Relaxed surfaces of LiNa6As7Sc14S14 (P-3)

Miller indices refer to the conventional cell with roughly a = 10.0 Å, c = 9.7 Å. A slab's termination, or an adsorbate's site, needn't be the most stable one. Unless it was free, the lattice is the bulk crystal's, which may come from another functional.

A (12-32) slab (28 As, 4 Li, 24 Na, 56 S and 56 Sc atoms), relaxed in r2SCAN+rVV10:
168
Lattice="13.8876 0 0 -0.5804 22.2243 0 0 0 23.2607" pbc="T T F"
Na 0.257 0.176 7.441
S 1.006 2.931 7.393
Na 12.057 3.36 7.432
S 12.782 6.106 7.44
S 10.755 9.216 7.44
Na 7.953 9.665 7.432
S 8.703 12.432 7.385
S 4.568 18.794 7.385
Na 1.748 19.224 7.444
S 2.497 21.976 7.396
As 6.103 1.721 7.498
As 4.035 4.893 7.502
As 1.974 8.065 7.487
As -0.1 11.239 7.497
Na 5.88 12.858 7.47
As 11.719 14.405 7.509
Na 3.806 16.046 7.469
As 9.646 17.575 7.492
As 7.591 20.759 7.505
S 11.242 0.535 7.615
S 9.182 3.721 7.623
S 7.121 6.893 7.623
S 5.045 10.07 7.622
S 2.974 13.24 7.617
S 6.596 15.591 7.573
S 0.909 16.412 7.621
S 12.727 19.582 7.616
Sc 8.719 1.166 7.736
Sc 6.667 4.343 7.73
Sc 1.347 5.41 7.738
Sc 4.601 7.505 7.737
Sc 13.189 8.583 7.741
Sc 2.522 10.685 7.738
Sc 11.108 11.737 7.738
Sc 0.451 13.858 7.743
Sc 12.268 17.025 7.738
Sc 10.201 20.2 7.735
Sc 4.91 21.282 7.731
Sc 3.42 2.235 7.756
Li 10.326 6.719 7.769
Sc 9.031 14.918 7.767
Sc 6.967 18.092 7.766
Li 6.364 15.443 10.123
Sc 11.403 0.643 10.187
Na 0.73 2.734 10.187
Sc 9.342 3.818 10.172
S 1.472 5.483 10.239
Na 12.57 5.902 10.223
Sc 7.276 6.998 10.173
S 13.297 8.657 10.245
Na 10.483 9.103 10.223
Sc 5.21 10.187 10.193
S 11.222 11.828 10.239
Na 8.407 12.263 10.191
Sc 3.15 13.355 10.193
Sc 1.088 16.518 10.195
Na 4.285 18.605 10.192
Sc 12.892 19.692 10.188
S 5.022 21.348 10.237
Na 2.215 21.787 10.189
S 0 0 10.346
As 8.711 1.151 10.341
Sc 6.03 1.673 10.311
S 3.529 2.301 10.278
S 11.826 3.174 10.349
As 6.652 4.331 10.337
Sc 3.974 4.841 10.311
S 9.776 6.362 10.316
As 4.587 7.508 10.34
Sc 1.917 8.026 10.306
As 2.516 10.686 10.344
Sc -0.158 11.2 10.317
As 0.449 13.854 10.347
Sc 11.653 14.376 10.312
S 9.124 14.999 10.262
As 12.271 17.026 10.34
Sc 9.587 17.54 10.317
S 7.078 18.143 10.262
S 1.492 19.051 10.35
As 10.199 20.197 10.339
Sc 7.522 20.711 10.307
S 7.689 9.533 10.354
S 5.637 12.74 10.352
S 3.596 15.876 10.351
Sc 0.103 0.07 12.944
As 11.307 0.583 12.92
S 6.094 1.733 12.91
Sc 11.925 3.234 12.949
As 9.241 3.756 12.914
S 4.054 4.87 12.909
Sc 9.848 6.41 12.944
As 7.174 6.923 12.917
S 2.001 8.077 12.907
As 5.103 10.102 12.92
S -0.086 11.247 12.945
As 3.038 13.279 12.924
S 11.751 14.436 12.911
Sc 3.66 15.936 12.95
As 0.98 16.459 12.92
S 9.69 17.61 12.914
As 12.798 19.637 12.922
S 7.618 20.783 12.911
S 0.566 2.61 12.998
S 12.356 5.781 13.022
Na 13.095 8.507 13.037
S 10.28 8.952 13.016
Sc 7.773 9.583 12.954
Na 11.007 11.708 13.037
S 8.219 12.127 13.022
Sc 5.716 12.768 12.95
S 6.162 15.308 12.982
S 4.088 18.486 13.024
Sc 1.588 19.122 12.954
S 2.032 21.69 12.999
Sc 8.602 1.092 13.066
Li 3.326 2.166 13.138
Sc 6.54 4.255 13.067
Na 1.283 5.347 13.07
Sc 4.48 7.423 13.068
Sc 2.414 10.611 13.087
Sc 0.348 13.791 13.088
Na 8.96 14.875 13.073
Sc 12.175 16.966 13.074
Na 6.895 18.046 13.071
Sc 10.105 20.142 13.072
Na 4.825 21.228 13.068
Sc 11.31 0.584 15.523
Sc 0.659 2.691 15.494
Sc 9.239 3.752 15.517
Sc 12.47 5.872 15.523
Sc 7.168 6.925 15.523
Sc 10.389 9.026 15.519
Sc 5.089 10.104 15.524
Li 13.252 10.89 15.492
Sc 8.343 12.199 15.523
Sc 3.023 13.266 15.531
Sc 6.27 15.375 15.504
Sc 0.972 16.444 15.525
Sc 4.199 18.551 15.53
Sc 12.796 19.633 15.526
Sc 2.142 21.741 15.495
S 8.781 1.197 15.64
S 6.716 4.369 15.643
S 4.645 7.54 15.639
S 2.569 10.717 15.638
S 0.508 13.888 15.638
S 12.335 17.074 15.645
S 10.27 20.251 15.645
S 3.094 2.019 15.687
As 0.044 0.034 15.769
Na 5.884 1.564 15.791
As 11.859 3.204 15.752
Na 3.811 4.752 15.79
As 9.79 6.37 15.764
Na 1.737 7.944 15.829
S 12.822 8.393 15.82
As 7.716 9.545 15.774
S 10.796 11.504 15.821
As 5.655 12.717 15.759
Na 11.52 14.249 15.829
As 3.587 15.888 15.763
Na 9.433 17.434 15.819
As 1.518 19.074 15.755
Na 7.362 20.61 15.817
S 0.987 5.177 15.876
S 8.684 14.678 15.867
S 6.613 17.857 15.864
S 4.542 21.04 15.876

A (11-21) slab (21 As, 3 Li, 18 Na, 42 S and 42 Sc atoms), relaxed in r2SCAN+rVV10 with the first 45 atoms held:
126
Lattice="13.8876 0 0 3.0366 13.5516 0 0 0 28.0424" pbc="T T F"
Sc 13.733 12.053 11.705
S 11.226 12.695 11.695
Na 8.427 13.11 11.894
S 2.612 0.004 12.092
Sc 13.987 0.609 12.093
As 11.301 1.108 12.215
Sc 8.615 1.618 12.325
S 6.079 2.257 12.334
Li 3.327 2.664 12.527
S 14.463 3.07 12.719
Sc 11.926 3.71 12.728
As 9.24 4.22 12.838
Sc 6.555 4.719 12.96
S 4.042 5.324 12.961
Na 15.151 5.77 13.159
Sc 9.845 6.826 13.348
S 12.352 6.184 13.358
As 7.169 7.324 13.48
Sc 4.493 7.822 13.592
S 1.992 8.472 13.595
Na 13.083 8.888 13.802
S 10.281 9.292 13.989
Sc 7.774 9.932 14
As 5.097 10.439 14.113
Sc 16.308 10.945 14.236
S 13.803 11.575 14.276
Na 11.018 11.993 14.435
S 8.221 12.4 14.632
Sc 5.714 13.053 14.626
As 0 0 14.748
Sc 11.21 0.499 14.871
S 8.703 1.151 14.865
Na 5.906 1.558 15.062
S 3.122 1.977 15.221
Sc 0.616 2.606 15.261
As 11.827 3.112 15.384
Sc 9.15 3.62 15.497
S 6.643 4.26 15.508
Na 3.842 4.663 15.695
S 14.932 5.079 15.902
Sc 12.431 5.729 15.905
As 9.755 6.227 16.017
Sc 7.079 6.725 16.148
S 4.572 7.368 16.139
Na 1.774 7.782 16.338
Na 11.695 5.284 7.421
S 9.072 5.596 7.602
As 4.091 6.518 7.592
S 13.027 7.599 7.71
Sc 6.715 6.236 7.858
Sc 15.459 7.24 8.032
S 7.163 8.577 8.331
As 15.906 9.701 8.334
Li 9.674 8.012 8.357
Sc 4.626 9.059 8.481
S 10.753 10.639 8.477
Sc 13.162 10.005 8.626
Na 7.969 11.207 8.652
S 5.069 11.548 8.891
As 13.802 12.641 8.906
S 5.665 0.261 9.074
Sc 16.454 12.17 9.098
Sc 11.122 13.074 9.244
Na 2.85 0.675 9.31
S 13.842 1.079 9.499
As 8.681 2.172 9.556
Sc 11.299 1.599 9.688
Sc 5.994 2.576 9.901
S 3.568 3.276 9.923
Na 14.697 3.692 10.028
S 11.825 4.123 10.029
Sc 9.285 4.768 10.039
As 6.631 5.294 10.267
Sc 3.979 5.714 10.328
S 1.486 6.467 10.384
Na 12.558 6.857 10.519
S 9.761 7.288 10.788
Sc 7.274 7.963 10.885
As 4.586 8.432 10.986
Sc 15.825 8.953 11.092
S 13.304 9.567 11.085
Na 10.492 9.982 11.221
S 7.704 10.42 11.453
Sc 5.223 11.08 11.473
As 16.405 11.552 11.611
S 12.876 8.253 16.461
Sc 10.375 8.838 16.541
As 7.682 9.334 16.605
Sc 4.967 9.828 16.787
S 2.455 10.468 16.763
S 10.819 11.321 17.113
Sc 8.28 11.932 17.149
Li 13.589 10.958 17.191
As 5.609 12.453 17.229
S 11.269 0.012 17.407
Sc 16.778 12.92 17.387
Na 8.512 0.509 17.8
S 5.689 0.859 17.841
Sc 3.186 1.601 17.935
As 0.527 2.025 17.927
S 9.24 3.219 18.074
Sc 11.745 2.545 18.271
Na 6.395 3.612 18.284
Sc 1.155 4.743 18.344
S 3.574 4.022 18.434
Sc 9.745 5.689 18.547
As 12.366 5.171 18.627
S 7.198 6.256 18.702
Sc 12.969 7.806 18.914
Na 4.309 6.646 18.955
S 15.385 7.075 19.123
Sc 7.643 8.713 19.126
As 10.286 8.217 19.293
S 5.128 9.337 19.328
Na 2.224 9.697 19.566
S 13.343 10.221 19.616
Sc 10.916 10.861 19.569
Sc 5.574 11.842 19.752
As 8.179 11.178 19.863
S 3.048 12.323 19.914
Sc 5.651 0.08 20.208
Na 13.953 12.982 20.312
Sc 0.461 1.124 20.373
S 11.089 13.186 20.497
As 3.109 0.801 20.622
S 12.097 1.95 20.655

A (11-22) slab (21 As, 3 Li, 18 Na, 42 S and 42 Sc atoms), relaxed in r2SCAN+rVV10:
126
Lattice="13.8876 0 0 0 17.3606 0 0 0 25.2015" pbc="T T F"
S 1.298 16.565 7.415
As 5.335 2.357 7.501
S 9.266 5.443 7.615
Sc 3.353 0.614 7.68
Na 12.454 11.213 7.654
S 0.657 12.798 7.925
Sc 7.615 3.763 8.001
Na 11.489 7.026 8.036
As 4.812 15.96 8.133
Sc 2.562 14.485 8.166
S 8.939 1.762 8.43
S 0.058 9.062 8.38
Sc 6.875 0.322 8.535
Na 11.098 3.567 8.457
As 4.205 12.368 8.619
Sc 2.065 10.787 8.675
S 8.298 15.62 8.848
S 13.467 5.365 8.911
Sc 6.363 13.993 9.049
As 3.663 8.686 9.096
Sc 1.521 7.072 9.17
S 7.75 11.924 9.299
Li 10.269 17.177 9.318
S 12.937 1.712 9.398
As 3.128 5.009 9.561
Sc 5.778 10.366 9.573
Sc 0.974 3.392 9.665
Na 9.967 13.645 9.675
Sc 0.433 16.981 9.793
S 12.292 15.331 9.884
Sc 5.235 6.727 9.985
S 7.156 8.306 9.985
As 2.604 1.256 10.11
Sc 4.754 2.925 10.133
Na 9.401 9.893 10.115
S 6.717 4.571 10.224
Na 8.976 6.197 10.314
S 11.783 11.567 10.334
Sc 13.772 13.282 10.33
As 2.052 14.898 10.684
S 11.287 7.85 10.823
S 6.202 0.82 10.893
Sc 13.267 9.501 10.855
Sc 4.246 16.534 10.857
Na 8.518 2.464 11.084
As 1.518 11.176 11.183
S 10.806 4.13 11.374
Sc 12.751 5.776 11.369
Sc 3.695 12.816 11.359
S 5.685 14.454 11.413
Na 7.991 16.086 11.602
As 1.024 7.46 11.693
S 10.275 0.395 11.875
Sc 12.272 2.032 11.853
Sc 3.187 9.118 11.862
S 5.162 10.755 11.963
Na 7.468 12.396 12.14
As 0.517 3.742 12.188
Sc 2.711 5.353 12.305
S 4.665 7.058 12.372
Sc 11.734 15.71 12.365
S 9.738 14.048 12.471
As 0 0 12.601
Li 6.944 8.68 12.601
S 4.15 3.312 12.731
Sc 2.153 1.651 12.837
S 9.223 10.302 12.829
Sc 11.177 12.007 12.897
As 13.37 13.618 13.014
Na 6.42 4.965 13.062
S 8.726 6.605 13.239
Sc 10.7 8.242 13.34
Sc 1.616 15.328 13.348
S 3.613 16.966 13.326
As 12.863 9.901 13.509
Na 5.896 1.275 13.599
S 8.202 2.907 13.789
Sc 10.192 4.544 13.842
Sc 1.137 11.585 13.833
S 3.082 13.231 13.827
As 12.369 6.185 14.018
Na 5.369 14.896 14.118
Sc 9.642 0.827 14.345
Sc 0.621 7.86 14.347
S 7.686 16.541 14.309
S 2.601 9.511 14.378
As 11.836 2.463 14.517
Sc 0.116 4.078 14.871
S 2.105 5.794 14.868
Na 4.912 11.164 14.887
S 7.171 12.789 14.978
Na 4.487 7.468 15.086
Sc 9.134 14.435 15.069
As 11.284 16.104 15.092
S 6.732 9.054 15.216
Sc 8.652 10.634 15.217
S 1.595 2.029 15.318
Sc 13.455 0.379 15.409
Na 3.921 3.715 15.526
Sc 12.913 13.968 15.537
Sc 8.109 6.995 15.629
As 10.76 12.352 15.641
S 0.951 15.648 15.803
Li 3.618 0.184 15.883
S 6.138 5.437 15.902
Sc 12.367 10.289 16.031
As 10.225 8.675 16.106
Sc 7.525 3.368 16.153
S 0.42 11.996 16.29
S 5.59 1.74 16.354
Sc 11.823 6.573 16.527
As 9.683 4.993 16.583
Na 2.789 13.794 16.745
Sc 7.013 17.039 16.667
S 13.83 8.299 16.822
S 4.949 15.599 16.772
Sc 11.326 2.876 17.036
As 9.075 1.401 17.069
Na 2.399 10.335 17.165
Sc 6.273 13.597 17.2
S 13.23 4.562 17.277
Na 1.434 6.147 17.547
Sc 10.534 16.747 17.521
S 4.622 11.917 17.587
As 8.553 15.004 17.701
S 12.59 0.796 17.787
